Relaxed point defects in Sc3W2Si4 (P41212)

Each is one defect in a periodic cell, named by the atoms that it adds and removes. Nearby atoms may have rearranged, and its site needn't be the most stable one. Unless it was free, the lattice is the bulk crystal's, which may come from another functional.

One Sc vacancy (Sc23Si32W16), relaxed in r2SCAN:
71
Lattice="6.8266 6.8266 0 -6.8266 6.8266 0 0 0 12.5445" pbc="T T T"
Sc 1.157 7.984 0
Sc -3.409 5.738 0.41
Sc 3.415 5.731 0.406
Si 1.397 3.655 0.737
Si 1.383 10.55 0.753
Si -1.418 7.743 0.891
Si 5.446 7.731 0.887
W 0.018 5.754 1.536
W 0.013 12.596 1.537
W -3.428 9.19 1.596
W 3.39 9.18 1.586
Si -2.008 4.328 2.231
Si -2.001 11.154 2.224
Si -4.871 7.197 2.258
Si 2.02 7.129 2.375
Sc -0.009 2.316 2.715
Sc -0.024 9.146 2.738
Sc -4.577 4.605 3.122
Sc 2.249 4.571 3.124
Sc -2.345 6.851 3.515
Sc 4.511 6.857 3.525
Si -0.305 4.802 3.894
Si -0.308 11.642 3.885
Si -4.325 8.82 4.012
Si 2.494 8.847 4.031
W -2.352 3.44 4.68
W -5.753 6.808 4.712
W 1.066 6.809 4.729
W -2.349 10.271 4.682
Si -0.903 1.414 5.368
Si -0.918 8.235 5.365
Si -3.715 5.445 5.506
Si 3.113 5.441 5.51
Sc 1.107 3.394 5.873
Sc 1.097 10.229 5.878
Sc -1.157 5.67 6.272
Sc 5.674 5.674 6.272
Sc -3.432 7.933 6.671
Sc 3.402 7.924 6.667
Si -1.382 3.112 7.038
Si -1.385 9.94 7.034
Si -5.413 5.924 7.176
Si 1.408 5.908 7.18
W -0.019 1.073 7.833
W -0.017 7.892 7.815
W -3.387 4.475 7.864
W 3.444 4.477 7.863
Si 1.993 2.501 8.532
Si 2.021 9.321 8.513
Si -2.024 6.522 8.65
Si 4.815 6.519 8.659
Sc 0.024 4.482 9.03
Sc 0.03 11.337 9.02
Sc -2.222 2.25 9.422
Sc -2.255 9.076 9.42
Sc -4.511 6.818 9.83
Sc 2.32 6.803 9.807
Si 0.303 8.847 10.169
Si 0.37 1.956 10.287
Si -2.499 4.819 10.313
Si 4.327 4.825 10.32
W 2.364 3.399 10.949
W -1.072 6.845 11.009
W 5.77 6.84 11.008
W 2.353 10.217 10.959
Si 0.916 5.408 11.654
Si 0.904 12.272 11.658
Si -3.172 8.224 11.807
Si 3.724 8.21 11.791
Sc -1.088 3.417 12.135
Sc -1.096 10.241 12.138

One W vacancy (Sc24Si32W15), relaxed in r2SCAN:
71
Lattice="6.8266 6.8266 0 -6.8266 6.8266 0 0 0 12.5445" pbc="T T T"
Sc 1.132 7.925 0.045
Sc -3.438 5.737 0.401
Sc 3.45 5.722 0.387
Si 1.37 3.722 0.725
Si 1.4 10.528 0.764
Si -1.402 7.672 0.909
Si 5.403 7.719 0.914
W 0.021 12.578 1.536
W -3.464 9.192 1.57
W 3.429 9.201 1.612
Si -2.004 11.139 2.225
Si -1.995 4.392 2.269
Si -4.829 7.151 2.37
Si 1.996 7.164 2.414
Sc -0.04 2.333 2.734
Sc -0.019 9.162 2.738
Sc -4.578 4.584 3.142
Sc 2.229 4.618 3.096
Sc 4.511 6.838 3.538
Sc -2.347 6.858 3.525
Si -0.291 4.843 3.885
Si -0.307 11.642 3.894
Si -4.318 8.847 4.02
Si 2.514 8.843 4.054
W -2.361 3.455 4.716
W -5.759 6.822 4.732
W -2.351 10.276 4.677
W 1.106 6.827 4.776
Si -0.92 1.423 5.371
Si -0.904 8.24 5.361
Si 3.111 5.43 5.51
Si -3.72 5.45 5.511
Sc 1.085 3.413 5.863
Sc 1.109 10.227 5.887
Sc -1.152 5.672 6.269
Sc 5.671 5.674 6.27
Sc -3.424 7.938 6.656
Sc 3.401 7.928 6.671
Si -1.388 3.113 7.045
Si -1.384 9.939 7.025
Si -5.419 5.919 7.179
Si 1.418 5.92 7.186
W -0.025 1.064 7.814
W -0.027 7.898 7.818
W -3.396 4.476 7.857
W 3.448 4.474 7.857
Si 2.006 2.503 8.499
Si 2.001 9.324 8.512
Si -2.027 6.514 8.639
Si 4.804 6.519 8.651
Sc 0.016 4.506 9.006
Sc 0.016 11.327 9.019
Sc -2.25 9.077 9.403
Sc 4.564 9.081 9.417
Sc -4.509 6.811 9.8
Sc 2.322 6.798 9.82
Si 0.299 2.018 10.163
Si 0.312 8.834 10.182
Si -2.506 4.822 10.315
Si 4.329 4.813 10.311
W 2.358 3.373 10.911
W -1.07 6.844 10.981
W 5.751 6.851 11.004
W 2.342 10.215 10.952
Si 0.898 5.39 11.583
Si 0.904 12.24 11.641
Si -3.1 8.213 11.787
Si 3.709 8.23 11.805
Sc -1.094 3.405 12.143
Sc -1.091 10.243 12.151
Sc 1.153 1.157 12.534

One Si vacancy (Sc24Si31W16), relaxed in r2SCAN:
71
Lattice="6.8266 6.8266 0 -6.8266 6.8266 0 0 0 12.5445" pbc="T T T"
Sc 1.143 7.992 0.006
Sc -3.427 5.747 0.384
Sc 3.411 5.711 0.388
Si 1.364 3.705 0.742
Si 1.378 10.557 0.755
Si 5.401 7.745 0.904
Si -1.428 7.752 0.901
W 0.004 5.774 1.548
W 0.014 12.593 1.535
W -3.451 9.189 1.576
W 3.375 9.195 1.605
Si -2.013 11.153 2.243
Si -2.027 4.351 2.251
Si -4.845 7.165 2.307
Si 2.021 7.132 2.376
Sc -0.029 2.331 2.723
Sc -0.021 9.149 2.744
Sc -4.584 4.595 3.134
Sc 2.245 4.576 3.129
Sc -2.342 6.857 3.52
Sc 4.508 6.851 3.529
Si -0.305 4.809 3.902
Si -0.309 11.635 3.896
Si -4.338 8.833 4.014
Si 2.498 8.84 4.043
W -2.349 3.443 4.692
W -5.754 6.802 4.707
W 1.068 6.808 4.736
W -2.355 10.259 4.682
Si -0.903 1.412 5.373
Si -0.922 8.231 5.375
Si -3.705 5.448 5.513
Si 3.12 5.441 5.51
Sc 1.122 3.39 5.891
Sc 1.109 10.215 5.886
Sc -1.146 5.664 6.28
Sc -1.147 12.502 6.279
Sc 3.42 7.921 6.671
Sc -3.457 7.956 6.694
Si -1.383 9.932 7.039
Si -1.352 3.098 7.057
Si -5.393 5.892 7.169
Si 1.425 5.905 7.186
W 0.017 1.032 7.746
W 3.433 4.448 7.844
W 0.002 7.89 7.814
W -3.359 4.459 7.863
Si 2.069 9.309 8.532
Si 1.893 2.489 8.669
Si -1.999 6.513 8.651
Si 4.868 6.515 8.669
Sc 0.044 4.518 9.049
Sc 0.035 11.338 9.019
Sc -2.266 9.066 9.404
Sc -2.091 2.213 9.485
Sc -4.468 6.757 9.778
Sc 2.344 6.807 9.817
Si 0.31 8.853 10.162
Si -2.447 4.776 10.307
Si 4.309 4.813 10.295
W 2.434 3.453 10.988
W -1.071 6.867 11.005
W 2.354 10.214 10.957
W 5.636 6.708 11.095
Si 0.895 5.397 11.628
Si 0.903 12.261 11.621
Si -3.137 8.22 11.773
Si 3.71 8.211 11.801
Sc -1.116 10.267 12.14
Sc -1.161 3.468 12.247
Sc 1.058 1.222 12.346
